Relaxed structures: CsPtF6

Films of CsPtF6 with (11-20) faces were cut to different thicknesses. Each has the bulk's composition, and bare surfaces. Indices refer to the conventional cell of the ordered crystal (R-3m). The in-plane lattice was held at the bulk's, and all atoms relaxed.

CsPtF6 (R-3m), relaxed in PBEsol:
{"group": "R-3m", "cell": {"a": 8.021, "c": 7.952}, "sites": [["Cs", "3a", 0, 0, 0], ["F", "18h", 0.1105, 0.221, 0.6407], ["Pt", "3b", 0, 0, 0.5]]}

The (11-20) surface of CsPtF6 (R-3m), 4.0 Å film, relaxed in r2SCAN:
8
Lattice="5.3202 0.004 0 -1.3767 6.886 0 0 0 15.6593" pbc="T T F"
F 3.854 0.648 6.512
F 0.089 6.242 6.512
Pt 2.66 0.002 7.83
F 1.829 1.729 7.83
Cs -0.688 3.443 7.83
F 2.115 5.161 7.83
F 3.854 0.648 9.147
F 0.089 6.242 9.147

The (11-20) surface of CsPtF6 (R-3m), 4.0 Å film, relaxed in PBEsol:
8
Lattice="5.3359 0 0 -1.386 6.9012 0 0 0 15.6593" pbc="T T F"
F 3.828 0.713 6.511
F 0.122 6.188 6.511
Pt 2.668 0 7.83
F 1.756 1.683 7.83
Cs -0.693 3.451 7.83
F 2.194 5.218 7.83
F 3.828 0.713 9.148
F 0.122 6.188 9.148

The (11-20) surface of CsPtF6 (R-3m), 8.0 Å film, relaxed in r2SCAN:
16
Lattice="5.3202 0.004 0 -1.3767 6.886 0 0 0 19.6699" pbc="T T F"
F 3.873 0.608 6.528
F 0.07 6.282 6.528
Pt 2.66 0.002 7.842
F 1.868 1.736 7.841
F 2.075 5.154 7.841
Cs -0.688 3.443 7.874
F 3.877 0.604 9.176
F 0.067 6.286 9.176
F 0.755 2.843 10.494
F 3.188 4.047 10.494
Cs 0 0 11.796
F 2.764 1.711 11.829
Pt 1.972 3.445 11.828
F 1.18 5.179 11.829
F 0.759 2.839 13.142
F 3.185 4.051 13.142

The (11-20) surface of CsPtF6 (R-3m), 8.0 Å film, relaxed in PBEsol:
16
Lattice="5.3359 0 0 -1.386 6.9012 0 0 0 19.6699" pbc="T T F"
F 3.868 0.637 6.484
F 0.081 6.264 6.484
Pt 2.668 0 7.796
F 1.845 1.72 7.797
F 2.104 5.181 7.797
Cs -0.693 3.451 7.927
F 3.873 0.628 9.133
F 0.077 6.273 9.133
F 0.77 2.822 10.537
F 3.18 4.079 10.537
Cs 0 0 11.743
F 2.797 1.731 11.873
Pt 1.975 3.451 11.874
F 1.152 5.171 11.873
F 0.774 2.814 13.186
F 3.175 4.088 13.186

The (11-20) surface of CsPtF6 (R-3m), 12.0 Å film, relaxed in r2SCAN:
24
Lattice="5.3202 0.004 0 -1.3767 6.886 0 0 0 23.6805" pbc="T T F"
F 3.871 0.611 6.529
F 0.072 6.279 6.529
Pt 2.66 0.002 7.844
F 1.864 1.734 7.842
F 2.079 5.156 7.842
Cs -0.688 3.443 7.888
F 3.874 0.607 9.175
F 0.07 6.283 9.175
F 0.748 2.861 10.508
F 3.196 4.029 10.508
Cs 0 0 11.84
F 2.748 1.712 11.84
Pt 1.972 3.445 11.84
F 1.195 5.178 11.84
F 0.748 2.861 13.172
F 3.196 4.029 13.172
F 3.874 0.607 14.505
F 0.07 6.283 14.505
Pt 2.66 0.002 15.837
F 1.864 1.734 15.838
Cs -0.688 3.443 15.792
F 2.079 5.156 15.838
F 3.871 0.611 17.151
F 0.072 6.279 17.151

The (11-20) surface of CsPtF6 (R-3m), 12.0 Å film, relaxed in PBEsol:
24
Lattice="5.3359 0 0 -1.386 6.9012 0 0 0 23.6805" pbc="T T F"
F 3.871 0.629 6.487
F 0.079 6.272 6.487
Pt 2.668 0 7.801
F 1.855 1.724 7.799
F 2.095 5.177 7.799
Cs -0.693 3.451 7.918
F 3.875 0.62 9.135
F 0.075 6.281 9.135
F 0.757 2.846 10.509
F 3.193 4.055 10.509
Cs 0 0 11.84
F 2.771 1.725 11.84
Pt 1.975 3.451 11.84
F 1.179 5.176 11.84
F 0.757 2.846 13.171
F 3.193 4.055 13.171
F 3.875 0.62 14.546
F 0.075 6.281 14.546
Cs -0.693 3.451 15.762
Pt 2.668 0 15.88
F 1.855 1.724 15.882
F 2.095 5.177 15.882
F 3.871 0.629 17.193
F 0.079 6.272 17.193
